Relaxed structures from a DFT study of Si(OEt)4 adsorbed on bare InP(110)

They can include metastable forms and reference structures, such as a clean host or a free molecule. Learned potentials proposed many of the starting structures, and made any amorphous part.

A slab (C8H20In30O4P30Si), relaxed in r2SCAN+rVV10 with the first 24 atoms held:
93
Lattice="12.4857 0 0 0 11.7716 0 0 0 33" pbc="T T F"
P 2.082 1.655 5
P 6.243 1.657 5.001
P 10.404 1.655 5
P 2.081 7.543 5.002
P 6.243 7.545 5.001
P 10.405 7.543 5.002
In 0 0.414 5.651
In 4.163 0.413 5.651
In 8.323 0.413 5.651
In 0 6.3 5.651
In 4.162 6.301 5.651
In 8.323 6.301 5.651
In 2.083 2.927 7.23
In 6.243 2.928 7.231
In 10.403 2.927 7.23
In 2.08 8.813 7.234
In 6.243 8.815 7.232
In 10.406 8.813 7.234
P 0 4.403 7.308
P 4.162 4.407 7.311
P 8.323 4.407 7.311
P 0 10.293 7.313
P 4.161 10.292 7.313
P 8.325 10.292 7.313
In 4.176 0.039 9.369
In 8.321 0.01 9.389
In 12.471 0.041 9.369
P 2.082 1.522 9.4
P 6.253 1.532 9.4
P 10.392 1.53 9.398
In 4.166 5.87 9.415
In 8.322 5.882 9.402
In 12.48 5.869 9.407
P 2.08 7.361 9.355
P 6.238 7.375 9.387
P 10.408 7.374 9.389
In 2.079 8.857 11.427
P 8.32 10.221 11.419
P 4.18 10.293 11.412
P 12.465 10.295 11.41
P 0.008 4.432 11.521
P 4.152 4.442 11.536
P 8.323 4.408 11.503
In 2.084 2.945 11.563
In 6.229 2.942 11.569
In 10.413 2.937 11.566
In 6.222 8.765 11.557
In 10.42 8.772 11.555
In 8.32 0.322 13.064
In 0.005 0.373 13.097
In 4.155 0.373 13.099
In 0.09 6.306 13.244
In 8.321 6.31 13.165
In 4.067 6.302 13.285
P 2.075 7.763 13.682
P 2.08 1.612 13.779
P 6.265 1.567 13.754
P 10.378 1.564 13.752
P 6.226 7.533 13.808
P 10.423 7.53 13.802
H 5.06 3.879 14.627
H 11.564 3.928 14.554
O 0.704 5.009 15.168
O 3.414 4.968 15.168
C 4.492 4.056 15.542
C 12.125 4.055 15.48
H 0.096 3.097 15.723
H 4.049 3.106 15.841
Si 2.062 5.124 16.106
H 10.821 5.547 16.323
H 5.778 5.612 16.29
H 0.387 7.494 16.315
H 2.196 9.173 16.541
C 11.238 4.572 16.584
C 5.361 4.658 16.616
H 10.415 3.87 16.735
H 6.184 3.974 16.836
O 2.15 6.545 16.855
O 2.028 3.88 17.137
C 1.083 7.454 17.159
C 1.668 8.818 17.427
H 11.787 4.663 17.524
H 4.798 4.827 17.537
H 0.87 9.524 17.666
H 0.539 7.079 18.034
H 2.367 8.782 18.264
H 3.968 2.717 18.577
C 2.167 3.899 18.558
H 2.474 1.776 18.663
H 2.649 4.83 18.873
C 2.962 2.692 18.997
H 1.164 3.877 19
H 3.041 2.668 20.085

A slab (C8H20In30O4P30Si), relaxed in r2SCAN+rVV10 with the first 24 atoms held:
93
Lattice="12.4857 0 0 0 11.7716 0 0 0 33" pbc="T T F"
P 2.082 1.655 5
P 6.243 1.657 5.001
P 10.404 1.655 5
P 2.081 7.543 5.002
P 6.243 7.545 5.001
P 10.405 7.543 5.002
In 0 0.414 5.651
In 4.163 0.413 5.651
In 8.323 0.413 5.651
In 0 6.3 5.651
In 4.162 6.301 5.651
In 8.323 6.301 5.651
In 2.083 2.927 7.23
In 6.243 2.928 7.231
In 10.403 2.927 7.23
In 2.08 8.813 7.234
In 6.243 8.815 7.232
In 10.406 8.813 7.234
P 0 4.403 7.308
P 4.162 4.407 7.311
P 8.323 4.407 7.311
P 0 10.293 7.313
P 4.161 10.292 7.313
P 8.325 10.292 7.313
P 2.086 1.492 9.389
P 6.245 1.48 9.357
P 10.404 1.493 9.389
In 0.003 5.887 9.39
In 4.147 5.922 9.369
In 8.342 5.923 9.369
P 2.07 7.412 9.4
P 6.245 7.401 9.394
P 10.421 7.412 9.399
In 0.002 11.77 9.402
In 4.159 11.76 9.41
In 8.331 11.761 9.409
In 6.248 2.979 11.428
P 0.005 4.339 11.432
P 4.144 4.408 11.416
P 8.35 4.41 11.415
P 0.003 10.296 11.503
P 4.176 10.315 11.518
P 8.317 10.315 11.515
In 2.102 2.881 11.563
In 10.393 2.883 11.561
In 2.093 8.826 11.566
In 6.247 8.823 11.554
In 10.398 8.824 11.566
In 0.003 6.221 13.073
In 4.173 6.266 13.097
In 8.322 6.265 13.098
In 0.005 0.422 13.17
In 4.27 0.402 13.253
In 8.232 0.397 13.254
P 6.251 1.862 13.675
P 2.114 1.631 13.807
P 10.384 1.636 13.804
P 2.065 7.464 13.758
P 6.248 7.504 13.773
P 10.429 7.465 13.758
H 3.174 9.947 14.654
H 9.479 10.071 14.699
O 4.947 10.846 15.163
O 7.633 10.835 15.157
C 3.796 10.025 15.548
C 8.827 10.094 15.575
H 4.156 9.022 15.778
H 8.528 9.069 15.789
Si 6.293 10.79 16.132
H 7.829 2.174 16.316
H 5.361 1.801 16.373
H 2.695 11.653 16.427
H 9.789 0.011 16.503
C 3.032 10.648 16.69
C 9.509 10.756 16.745
O 6.353 9.377 16.902
H 2.155 10.035 16.908
H 10.416 10.197 16.989
C 5.983 1.565 17.242
C 7.258 2.373 17.224
H 7.024 3.439 17.244
O 6.28 0.164 17.26
H 3.642 10.711 17.594
H 8.866 10.769 17.627
H 5.402 1.767 18.145
H 7.877 2.134 18.091
H 7.006 7.136 18.112
H 5.034 8.658 18.299
C 6.054 9.055 18.259
C 7.043 8.023 18.746
H 8.058 8.421 18.721
H 6.091 9.962 18.87
H 6.811 7.73 19.771

A slab (C8H20In30O4P30Si), relaxed in r2SCAN+rVV10 with the first 24 atoms held:
93
Lattice="12.4857 0 0 0 11.7716 0 0 0 33" pbc="T T F"
P 2.082 1.655 5
P 6.243 1.657 5.001
P 10.404 1.655 5
P 2.081 7.543 5.002
P 6.243 7.545 5.001
P 10.405 7.543 5.002
In 0 0.414 5.651
In 4.163 0.413 5.651
In 8.323 0.413 5.651
In 0 6.3 5.651
In 4.162 6.301 5.651
In 8.323 6.301 5.651
In 2.083 2.927 7.23
In 6.243 2.928 7.231
In 10.403 2.927 7.23
In 2.08 8.813 7.234
In 6.243 8.815 7.232
In 10.406 8.813 7.234
P 0 4.403 7.308
P 4.162 4.407 7.311
P 8.323 4.407 7.311
P 0 10.293 7.313
P 4.161 10.292 7.313
P 8.325 10.292 7.313
P 2.079 1.477 9.356
P 6.238 1.484 9.381
P 10.402 1.492 9.39
In 4.182 5.929 9.363
In 8.328 5.896 9.391
In 12.473 5.917 9.367
P 2.081 7.401 9.393
P 6.259 7.42 9.403
P 10.399 7.415 9.401
In 4.162 11.756 9.419
In 8.322 11.765 9.404
In 12.476 11.762 9.409
In 2.093 2.964 11.436
P 8.328 4.348 11.43
P 4.186 4.404 11.396
P 12.473 4.397 11.408
In 6.234 2.889 11.537
In 2.073 8.825 11.549
P 0.008 10.323 11.521
P 4.146 10.316 11.538
P 8.32 10.294 11.509
In 10.424 2.885 11.561
In 6.224 8.827 11.578
In 10.411 8.826 11.569
In 4.151 6.247 13.084
In 8.291 6.225 13.08
In 12.469 6.251 13.088
In 8.347 0.434 13.162
In 0.133 0.414 13.257
In 4.097 0.388 13.293
P 2.119 1.869 13.692
P 2.071 7.478 13.748
P 10.454 1.636 13.808
P 6.244 1.662 13.778
P 6.23 7.47 13.77
P 10.367 7.452 13.755
H 11.758 9.729 14.455
H 6.118 10.525 15.012
O 0.86 10.828 15.134
C 12.285 9.852 15.402
O 3.545 11.095 15.463
H 0.268 8.898 15.639
C 5.808 10.419 16.054
H 3.28 8.459 16.226
H 5.538 9.376 16.212
Si 2.074 11.039 16.241
H 10.909 11.286 16.238
H 4.954 0.625 16.25
H 0.093 1.361 16.29
C 4.67 11.349 16.375
C 11.355 10.32 16.49
H 10.55 9.589 16.599
H 1.329 2.542 16.708
H 6.665 10.662 16.687
H 1.223 7.264 16.925
C 0.846 1.62 17.04
O 1.851 0.605 17.1
C 2.879 8.606 17.234
O 2.094 9.805 17.282
H 11.876 10.402 17.446
H 4.326 11.213 17.404
C 2.032 7.425 17.64
H 2.645 6.521 17.663
H 3.718 8.731 17.926
C 0.212 1.789 18.4
H 11.955 2.588 18.365
H 1.602 7.581 18.63
H 12.202 0.87 18.716
H 0.966 2.047 19.146

A slab (C8H20In30O4P30Si), relaxed in r2SCAN+rVV10 with the first 24 atoms held:
93
Lattice="12.4857 0 0 0 11.7716 0 0 0 33" pbc="T T F"
P 2.082 1.655 5
P 6.243 1.657 5.001
P 10.404 1.655 5
P 2.081 7.543 5.002
P 6.243 7.545 5.001
P 10.405 7.543 5.002
In 0 0.414 5.651
In 4.163 0.413 5.651
In 8.323 0.413 5.651
In 0 6.3 5.651
In 4.162 6.301 5.651
In 8.323 6.301 5.651
In 2.083 2.927 7.23
In 6.243 2.928 7.231
In 10.403 2.927 7.23
In 2.08 8.813 7.234
In 6.243 8.815 7.232
In 10.406 8.813 7.234
P 0 4.403 7.308
P 4.162 4.407 7.311
P 8.323 4.407 7.311
P 0 10.293 7.313
P 4.161 10.292 7.313
P 8.325 10.292 7.313
P 2.081 1.484 9.36
P 6.242 1.491 9.385
P 10.404 1.496 9.392
In 4.182 5.925 9.367
In 8.33 5.891 9.395
In 12.476 5.912 9.369
P 2.081 7.399 9.395
P 6.261 7.414 9.398
P 10.402 7.411 9.401
In 4.165 11.765 9.405
In 8.325 11.77 9.401
In 12.479 11.765 9.41
P 4.192 4.41 11.41
P 8.325 4.351 11.443
P 12.476 4.388 11.411
In 2.102 2.959 11.451
In 2.071 8.827 11.548
P 0.013 10.333 11.526
P 4.147 10.31 11.505
P 8.328 10.294 11.501
In 6.234 2.883 11.554
In 10.421 2.883 11.569
In 6.231 8.833 11.56
In 10.421 8.829 11.565
In 8.293 6.239 13.084
In 12.474 6.245 13.085
In 4.158 6.264 13.091
In 8.341 0.425 13.164
In 0.136 0.428 13.27
In 4.083 0.373 13.254
P 2.128 1.865 13.715
P 6.229 1.633 13.788
P 10.446 1.632 13.814
P 2.068 7.483 13.752
P 6.236 7.5 13.768
P 10.376 7.455 13.752
H 11.669 9.857 14.428
H 5.524 10.314 14.962
O 0.841 10.819 15.145
O 3.526 10.599 15.233
C 12.228 9.883 15.365
H 0.156 8.884 15.499
C 4.869 10.54 15.807
Si 2.169 10.846 16.142
H 5.117 11.536 16.186
H 10.944 11.313 16.33
H 4.749 8.506 16.491
C 11.339 10.31 16.504
H 10.498 9.617 16.569
H 0.403 1.234 16.736
H 2.531 7.902 16.66
O 2.353 0.532 16.799
C 5.042 9.487 16.869
H 1.657 2.406 17.132
H 6.102 9.436 17.127
H 0.873 8.039 17.241
C 1.324 1.382 17.311
O 1.966 9.78 17.337
C 1.903 8.355 17.431
H 11.875 10.298 17.454
H 4.478 9.722 17.77
C 1.094 1.128 18.784
C 2.322 7.925 18.817
H 2.213 6.843 18.916
H 0.765 0.102 18.956
H 3.361 8.184 19.017
H 0.328 1.807 19.166
H 2.014 1.289 19.347
H 1.695 8.404 19.571

The free adsorbate (C8H20O4Si), relaxed in r2SCAN+rVV10:
33
C8H20O4Si
Si -0.193 0.052 -0.278
C 0.67 3.792 0.654
C 0.011 2.725 -0.186
O 0.219 1.454 0.433
H 1.743 3.609 0.734
H 0.248 3.799 1.66
H 0.518 4.776 0.207
H 0.437 2.714 -1.197
H -1.064 2.908 -0.279
C -2.913 -1.964 -0.706
C -2.457 -0.762 -1.506
O -1.76 0.176 -0.685
H -3.483 -2.647 -1.34
H -2.057 -2.506 -0.301
H -3.55 -1.652 0.123
H -1.815 -1.069 -2.338
H -3.315 -0.23 -1.923
C 2.948 0.42 -1.467
C 1.984 -0.729 -1.676
O 0.626 -0.29 -1.637
H 2.788 1.194 -2.219
H 2.813 0.865 -0.479
H 3.979 0.068 -1.548
H 2.134 -1.182 -2.659
H 2.138 -1.506 -0.92
C 0.138 -2.38 2.826
C -0.328 -1.121 2.135
O 0.145 -1.129 0.787
H 1.228 -2.433 2.825
H -0.209 -2.396 3.86
H -0.249 -3.262 2.315
H -1.424 -1.064 2.136
H 0.052 -0.23 2.646
